Relaxed structures: CaSn0.75Ti0.25O3/KNbO3 on CaSn0.75Ti0.25O3(001)

Each layer is strained to the substrate's lattice, and an alloy is one ordered cell. In a superlattice, the layers' middles were held while the interfaces relaxed.

Bulk CaSn0.75Ti0.25O3, strained in its (001) plane, started from a⁻a⁻c⁻ tilts (CaSn0.75Ti0.25O3), relaxed in r2SCAN:
{"group": "P-1", "cell": {"a": 5.545, "b": 5.545, "c": 7.839, "alpha": 90.05, "beta": 90.14, "gamma": 90.0}, "sites": [["Ca", "2i", 0.0485, 0.4884, 0.2564], ["Ca", "2i", 0.4559, 0.9908, 0.7431], ["O", "2i", 0.034, 0.1003, 0.7493], ["O", "2i", 0.1983, 0.6969, 0.9469], ["O", "2i", 0.2136, 0.7005, 0.5473], ["O", "2i", 0.2977, 0.2134, 0.4531], ["O", "2i", 0.3015, 0.1972, 0.0552], ["O", "2i", 0.4709, 0.5918, 0.2572], ["Sn", "1a", 0, 0, 0], ["Sn", "1b", 0, 0, 0.5], ["Sn", "1e", 0.5, 0.5, 0], ["Ti", "1h", 0.5, 0.5, 0.5]]}

Bulk KNbO3, strained in its (001) plane, started from a⁻a⁻c⁻ tilts (KNbO3), relaxed in r2SCAN:
{"group": "I4/mcm", "cell": {"a": 5.545, "c": 8.053}, "sites": [["K", "4b", 0, 0.5, 0.25], ["Nb", "4c", 0, 0, 0], ["O", "4a", 0, 0, 0.25], ["O", "8h", 0.2499, 0.2501, 0]]}

A superlattice of the two layers (11 Ca, 13 K, 13 Nb, 72 O, 8 Sn and 3 Ti atoms), relaxed in r2SCAN:
120
Lattice="5.545 0 0 0 5.545 0 0.02 0.0546 47.7251" pbc="T T T"
Sn 0 5.529 0.004
O 3.931 1.214 0.338
O 4.349 3.928 0.358
O 0.479 0.16 1.993
Ca 5.53 2.558 1.99
O 2.365 2.884 2.018
Ca 2.796 5.308 1.992
O 3.861 1.169 3.569
O 4.373 3.883 3.562
Sn 5.531 0.012 3.937
Ti 2.793 2.782 3.928
O 1.173 1.666 4.279
O 1.665 4.37 4.27
Ca 2.706 0.284 5.82
O 3.289 2.622 5.829
Ca 0.059 3.03 5.823
O 4.987 5.363 5.882
O 1.1 1.691 7.406
O 1.688 4.464 7.422
Sn 0.007 0.02 7.838
Sn 2.78 2.792 7.838
O 3.872 1.12 8.254
O 4.459 3.894 8.27
O 0.566 0.213 9.803
Ca 2.846 5.301 9.848
Ca 5.504 2.553 9.852
O 2.273 2.959 9.854
O 3.895 1.213 11.387
O 4.372 3.923 11.39
Sn 0.011 0.03 11.757
Ti 2.783 2.802 11.757
O 1.195 1.682 12.125
O 1.672 4.391 12.128
Ca 2.721 0.303 13.667
O 3.294 2.646 13.66
Ca 0.063 3.052 13.663
O 5.001 5.391 13.711
O 1.107 1.707 15.223
O 1.686 4.485 15.272
Sn 5.548 0.05 15.679
Sn 2.783 2.812 15.657
O 3.859 1.137 16.085
O 4.45 3.922 16.13
O 0.537 0.254 17.64
O 2.285 2.937 17.668
Ca 2.825 5.338 17.699
Ca 5.472 2.609 17.75
O 3.901 1.285 19.258
O 4.301 3.983 19.324
Ti 2.675 2.811 19.533
Sn 5.53 0.061 19.603
O 1.555 4.318 19.802
O 1.118 1.741 19.918
K 2.753 0.144 21.547
Ca 5.542 3.048 21.504
O 3.094 2.825 21.604
O 5.352 5.45 21.645
O 1.23 1.591 23.363
Nb 2.829 2.897 23.501
O 1.488 4.272 23.474
Nb 5.545 0.141 23.606
O 4.019 1.281 23.67
O 4.328 4.042 23.663
O 0.099 0.071 25.566
K 0.035 2.826 25.615
O 2.739 2.811 25.605
K 2.797 5.572 25.616
O 1.399 1.458 27.63
O 4.206 1.466 27.583
Nb 2.795 2.764 27.561
O 1.42 4.238 27.62
O 4.173 4.247 27.57
Nb 0.029 5.542 27.633
K 2.796 0.043 29.616
O 5.556 0.053 29.607
K 0.022 2.815 29.616
O 2.806 2.831 29.62
Nb 0.02 0.055 31.62
O 1.404 1.443 31.62
O 4.177 1.439 31.621
Nb 2.792 2.827 31.62
O 1.408 4.215 31.62
O 4.181 4.212 31.621
O 0.021 0.055 33.634
K 2.792 0.055 33.634
K 0.02 2.827 33.634
O 2.791 2.827 33.634
Nb 0.02 0.055 35.647
O 1.404 1.443 35.648
O 4.177 1.439 35.646
Nb 2.792 2.827 35.647
O 1.408 4.215 35.648
O 4.181 4.212 35.646
O 0.019 0.054 37.66
K 2.793 0.055 37.66
K 0.02 2.827 37.66
O 2.794 2.827 37.66
Nb 2.78 2.787 39.643
O 1.401 1.473 39.664
O 4.196 1.48 39.679
O 1.431 4.248 39.664
O 4.17 4.239 39.678
Nb 5.555 5.558 39.695
O 0.041 0.061 41.671
K 2.789 0.068 41.677
K 0.019 2.837 41.678
O 2.768 2.834 41.692
O 4.162 1.426 43.647
O 4.187 4.196 43.648
Nb 5.56 0.128 43.732
O 1.417 1.427 43.727
Nb 2.801 2.899 43.651
O 1.395 4.193 43.727
K 2.785 0.103 45.67
O 2.908 2.824 45.741
K 5.563 2.881 45.671
O 5.459 5.596 45.671
O 1.19 1.711 47.633
O 1.69 4.443 47.649
Nb 2.739 2.818 47.705
